Relaxed surfaces of BiLiCr2O8 (C2)

Miller indices refer to the conventional cell with roughly a = 8.7 Å, b = 5.7 Å, c = 6.8 Å, beta = 91.0°. A slab's termination, or an adsorbate's site, needn't be the most stable one. Unless it was free, the lattice is the bulk crystal's, which may come from another functional.

A (001) slab (4 Bi, 8 Cr, 4 Li and 32 O atoms), relaxed in r2SCAN+rVV10:
48
Lattice="5.5982 0 0 0 8.268 0 0 0 28.1998" pbc="T T F"
O 0.156 1.948 7.437
O 2.803 6.138 7.434
Li 0.075 0.078 7.584
O 1.093 4.137 8.637
Cr 0.057 2.889 8.738
O 4.105 8.059 8.657
Cr 2.841 6.986 8.751
O 4.094 3.435 8.963
O 1.345 7.776 8.951
O 0.556 2.057 10.096
O 3.124 6.048 10.087
Bi 2.624 3.841 10.528
Bi 5.542 8.101 10.738
O 3.265 1.589 11.118
O 0.277 5.859 11.106
O 4.057 4.171 12.269
O 1.426 8.264 12.36
Cr 2.909 0.792 12.515
Cr 5.548 4.94 12.452
O 1.175 3.847 12.563
O 4.141 7.975 12.702
O 2.86 1.798 13.74
O 5.53 5.835 13.761
Li 2.703 3.812 13.959
Li 5.502 7.801 14.241
O 2.731 5.778 14.439
O 0.061 1.547 14.46
O 1.342 3.638 15.498
O 3.974 7.766 15.637
Cr 0.11 2.553 15.685
Cr 2.749 6.673 15.748
O 4.225 3.349 15.84
O 1.258 7.442 15.931
O 0.466 1.756 17.082
O 3.076 5.754 17.093
Bi 2.743 3.512 17.462
Bi 5.423 7.772 17.672
O 3.355 1.288 18.104
O 0.325 5.565 18.113
O 4.144 3.837 19.248
O 1.295 8.178 19.236
Cr 0.042 4.627 19.449
Cr 2.856 0.456 19.462
O 1.306 3.554 19.542
O 3.893 7.476 19.563
Li 2.874 3.267 20.616
O 2.955 1.397 20.763
O 0.004 5.475 20.766

A (100) slab (3 Bi, 6 Cr, 3 Li and 24 O atoms), relaxed in r2SCAN+rVV10:
36
Lattice="5.5982 0 0 0 6.875 0 0 0 26.9693" pbc="T T F"
O 0.035 3.368 7.141
O 0.054 0.779 7.501
Cr 0.034 2.211 8.204
Bi 2.818 0.554 9.094
O 4.193 2.296 9.141
O 1.458 2.309 9.16
Li 2.827 3.912 9.477
O 1.407 5.449 9.495
O 4.236 5.457 9.494
Cr 0.023 5.506 10.415
O 0.027 0.086 11.21
O 2.826 0.81 11.251
O 2.831 3.512 11.422
O 0.023 4.316 11.478
Cr 2.829 2.167 12.242
O 1.474 2.125 13.203
O 4.185 2.119 13.202
Bi 0.033 0.316 13.485
Li 0.031 3.754 13.485
O 1.474 5.383 13.766
O 4.185 5.388 13.767
Cr 2.829 5.34 14.727
O 0.023 3.192 15.492
O 2.831 3.995 15.547
O 2.826 6.698 15.718
O 0.027 0.546 15.76
Cr 0.023 2.002 16.555
O 1.407 2.058 17.475
O 4.236 2.051 17.475
Li 2.827 3.595 17.492
O 1.458 5.198 17.809
O 4.193 5.212 17.828
Bi 2.818 0.079 17.875
Cr 0.034 5.296 18.765
O 0.054 6.728 19.468
O 0.035 4.14 19.828
